Relaxed surfaces of Y4InN3 (P63/mmc)

Miller indices refer to the conventional cell with roughly a = 3.5 Å, c = 27.1 Å. A slab's termination, or an adsorbate's site, needn't be the most stable one. Unless it was free, the lattice is the bulk crystal's, which may come from another functional.

A (0001) slab with H added as an adsorbate (HIn6N18Y24), relaxed in RPBE with the first 39 atoms held:
49
Lattice="0 6.1069 0 -5.2888 3.0535 0 0 0 40.0227" pbc="T T F"
In -3.526 2.036 6.393
In 0 2.036 6.393
In -1.763 5.089 6.393
Y 0 0 9.103
Y -1.763 3.053 9.103
Y -3.526 6.107 9.103
N -1.763 1.018 10.337
N -3.526 4.071 10.337
N 0 4.071 10.337
Y -3.526 2.036 11.881
Y 0 2.036 11.881
Y -1.763 5.089 11.881
N 0 0 13.258
N -1.763 3.053 13.258
N -3.526 6.107 13.258
Y -1.763 1.018 14.634
Y -3.526 4.071 14.634
Y 0 4.071 14.634
N -3.526 2.036 16.178
N 0 2.036 16.178
N -1.763 5.089 16.178
Y 0 0 17.408
Y -1.763 3.053 17.408
Y -3.526 6.107 17.408
In -1.763 1.018 20.115
In -3.526 4.071 20.115
In 0 4.071 20.115
Y 0 0 22.823
Y -1.763 3.053 22.823
Y -3.526 6.107 22.823
N -3.526 2.036 24.052
N 0 2.036 24.052
N -1.763 5.089 24.052
Y -1.763 1.018 25.596
Y -3.526 4.071 25.596
Y 0 4.071 25.596
N 0 0 26.973
N -1.763 3.053 26.973
N -3.526 6.107 26.973
Y -3.527 2.036 28.35
Y 0 2.036 28.354
Y -1.763 5.089 28.354
N -1.774 1.024 29.904
N -3.525 4.059 29.901
N -5.277 7.13 29.901
Y -5.258 3.035 31.125
Y -1.795 3.036 31.127
Y -3.527 6.144 31.127
H -3.528 2.037 32.14

A (0001) slab with H added as an adsorbate (HIn6N18Y24), relaxed in RPBE with the first 39 atoms held:
49
Lattice="0 6.1069 0 -5.2888 3.0535 0 0 0 40.0227" pbc="T T F"
In -3.526 2.036 6.393
In 0 2.036 6.393
In -1.763 5.089 6.393
Y 0 0 9.103
Y -1.763 3.053 9.103
Y -3.526 6.107 9.103
N -1.763 1.018 10.337
N -3.526 4.071 10.337
N 0 4.071 10.337
Y -3.526 2.036 11.881
Y 0 2.036 11.881
Y -1.763 5.089 11.881
N 0 0 13.258
N -1.763 3.053 13.258
N -3.526 6.107 13.258
Y -1.763 1.018 14.634
Y -3.526 4.071 14.634
Y 0 4.071 14.634
N -3.526 2.036 16.178
N 0 2.036 16.178
N -1.763 5.089 16.178
Y 0 0 17.408
Y -1.763 3.053 17.408
Y -3.526 6.107 17.408
In -1.763 1.018 20.115
In -3.526 4.071 20.115
In 0 4.071 20.115
Y 0 0 22.823
Y -1.763 3.053 22.823
Y -3.526 6.107 22.823
N -3.526 2.036 24.052
N 0 2.036 24.052
N -1.763 5.089 24.052
Y -1.763 1.018 25.596
Y -3.526 4.071 25.596
Y 0 4.071 25.596
N 0 0 26.973
N -1.763 3.053 26.973
N -3.526 6.107 26.973
Y -3.53 2.038 28.359
Y -5.285 5.091 28.359
Y -1.763 5.085 28.359
N -1.763 1.018 29.8
N -3.526 4.071 29.934
N 0 4.071 29.934
Y -0.067 0.039 31.152
Y -1.763 2.976 31.152
Y -3.459 6.145 31.152
H -1.763 1.018 32.395

A (0001) slab with OH added as an adsorbate (HIn6N18OY24), relaxed in RPBE with the first 39 atoms held:
50
Lattice="0 6.1069 0 -5.2888 3.0535 0 0 0 40.0227" pbc="T T F"
In -3.526 2.036 6.393
In 0 2.036 6.393
In -1.763 5.089 6.393
Y 0 0 9.103
Y -1.763 3.053 9.103
Y -3.526 6.107 9.103
N -1.763 1.018 10.337
N -3.526 4.071 10.337
N 0 4.071 10.337
Y -3.526 2.036 11.881
Y 0 2.036 11.881
Y -1.763 5.089 11.881
N 0 0 13.258
N -1.763 3.053 13.258
N -3.526 6.107 13.258
Y -1.763 1.018 14.634
Y -3.526 4.071 14.634
Y 0 4.071 14.634
N -3.526 2.036 16.178
N 0 2.036 16.178
N -1.763 5.089 16.178
Y 0 0 17.408
Y -1.763 3.053 17.408
Y -3.526 6.107 17.408
In -1.763 1.018 20.115
In -3.526 4.071 20.115
In 0 4.071 20.115
Y 0 0 22.823
Y -1.763 3.053 22.823
Y -3.526 6.107 22.823
N -3.526 2.036 24.052
N 0 2.036 24.052
N -1.763 5.089 24.052
Y -1.763 1.018 25.596
Y -3.526 4.071 25.596
Y 0 4.071 25.596
N 0 0 26.973
N -1.763 3.053 26.973
N -3.526 6.107 26.973
Y -3.526 2.036 28.341
Y 0 2.036 28.351
Y -1.763 5.089 28.351
N -1.792 1.036 29.903
N -3.525 4.037 29.901
N -5.258 7.143 29.903
Y -5.248 3.031 31.127
Y -1.802 3.032 31.128
Y -3.525 6.153 31.128
O -3.525 2.035 32.425
H -3.525 2.037 33.393

A (0001) slab with OH added as an adsorbate (HIn6N18OY24), relaxed in RPBE with the first 39 atoms held:
50
Lattice="0 6.1069 0 -5.2888 3.0535 0 0 0 40.0227" pbc="T T F"
In -3.526 2.036 6.393
In 0 2.036 6.393
In -1.763 5.089 6.393
Y 0 0 9.103
Y -1.763 3.053 9.103
Y -3.526 6.107 9.103
N -1.763 1.018 10.337
N -3.526 4.071 10.337
N 0 4.071 10.337
Y -3.526 2.036 11.881
Y 0 2.036 11.881
Y -1.763 5.089 11.881
N 0 0 13.258
N -1.763 3.053 13.258
N -3.526 6.107 13.258
Y -1.763 1.018 14.634
Y -3.526 4.071 14.634
Y 0 4.071 14.634
N -3.526 2.036 16.178
N 0 2.036 16.178
N -1.763 5.089 16.178
Y 0 0 17.408
Y -1.763 3.053 17.408
Y -3.526 6.107 17.408
In -1.763 1.018 20.115
In -3.526 4.071 20.115
In 0 4.071 20.115
Y 0 0 22.823
Y -1.763 3.053 22.823
Y -3.526 6.107 22.823
N -3.526 2.036 24.052
N 0 2.036 24.052
N -1.763 5.089 24.052
Y -1.763 1.018 25.596
Y -3.526 4.071 25.596
Y 0 4.071 25.596
N 0 0 26.973
N -1.763 3.053 26.973
N -3.526 6.107 26.973
Y -3.53 2.039 28.358
Y -5.284 5.092 28.357
Y -1.763 5.085 28.358
N -1.763 1.02 29.82
N -3.526 4.073 29.929
N 0 4.074 29.929
Y -0.055 0.034 31.136
Y -1.763 2.992 31.136
Y -3.472 6.14 31.136
O -1.765 1.019 32.524
H -1.765 1.02 33.494
